Relaxed surfaces of Ga2NiIr (Fm-3m)

Miller indices refer to the conventional cell with roughly a = 5.9 Å. A slab's termination, or an adsorbate's site, needn't be the most stable one. Unless it was free, the lattice is the bulk crystal's, which may come from another functional.

A (110) slab (8 Ga, 4 Ir and 4 Ni atoms), relaxed in RPBE:
16
Lattice="4.2828 0 0 0 6.0568 0 0 0 20.7442" pbc="T T F"
Ga 2.141 1.524 6.976
Ga 2.141 4.533 6.976
Ni 0 0 7.321
Ir 0 3.028 7.253
Ga 0 1.529 9.283
Ga 0 4.528 9.283
Ir 2.141 0 9.354
Ni 2.141 3.028 9.382
Ni 0 0 11.362
Ir 0 3.028 11.39
Ga 2.141 1.499 11.461
Ga 2.141 4.558 11.461
Ni 2.141 3.028 13.423
Ir 2.141 0 13.491
Ga 0 1.505 13.768
Ga 0 4.552 13.768

A (110) slab with H added as an adsorbate (16 Ga, 1 H, 8 Ir and 8 Ni atoms), relaxed in RPBE with the first 16 atoms held:
33
Lattice="4.2828 6.0568 0 -4.2828 6.0568 0 0 0 20.7442" pbc="T T F"
Ga -2.141 4.533 5.726
Ga 2.141 4.533 5.726
Ga -2.141 7.58 5.726
Ga 2.141 7.58 5.726
Ir 0 3.028 6.003
Ir 0 9.085 6.003
Ni 0 0 6.071
Ni 0 6.057 6.071
Ga 0 1.529 8.033
Ga 0 4.528 8.033
Ga 0 7.586 8.033
Ga 0 10.584 8.033
Ni -2.141 3.028 8.132
Ni 2.141 3.028 8.132
Ir -2.141 6.057 8.104
Ir 2.141 6.057 8.104
Ir 0 3.028 10.138
Ni -4.223 6.057 10.125
Ni -0.059 6.057 10.125
Ir 0 9.085 10.138
Ga -2.141 4.526 10.209
Ga 2.141 4.568 10.188
Ga 2.141 7.545 10.188
Ga -2.141 7.588 10.209
Ni 2.141 3.083 12.154
Ir 2.141 6.057 12.221
Ni 2.141 9.03 12.154
Ir -2.141 6.057 12.303
Ga -0.013 1.508 12.476
Ga 0.013 4.549 12.476
Ga 0.013 7.565 12.476
Ga -0.013 10.606 12.476
H -2.141 6.057 13.912

A (110) slab with H added as an adsorbate (16 Ga, 1 H, 8 Ir and 8 Ni atoms), relaxed in RPBE with the first 16 atoms held:
33
Lattice="4.2828 6.0568 0 -4.2828 6.0568 0 0 0 20.7442" pbc="T T F"
Ga -2.141 4.533 5.726
Ga 2.141 4.533 5.726
Ga -2.141 7.58 5.726
Ga 2.141 7.58 5.726
Ir 0 3.028 6.003
Ir 0 9.085 6.003
Ni 0 0 6.071
Ni 0 6.057 6.071
Ga 0 1.529 8.033
Ga 0 4.528 8.033
Ga 0 7.586 8.033
Ga 0 10.584 8.033
Ni -2.141 3.028 8.132
Ni 2.141 3.028 8.132
Ir -2.141 6.057 8.104
Ir 2.141 6.057 8.104
Ir -0.022 3.025 10.147
Ni -4.273 6.05 10.108
Ni -0.01 6.05 10.108
Ir 0.022 9.082 10.147
Ga 2.141 4.518 10.186
Ga -2.141 4.595 10.221
Ga 2.141 7.528 10.219
Ga -2.141 7.587 10.178
Ni -2.141 3.116 12.146
Ir 2.141 5.924 12.233
Ni -2.141 9.049 12.219
Ir -2.141 6.25 12.299
Ga -0.134 1.51 12.402
Ga 0.134 7.567 12.402
Ga -0.044 4.553 12.54
Ga 0.044 10.61 12.54
H -2.141 7.607 13.367
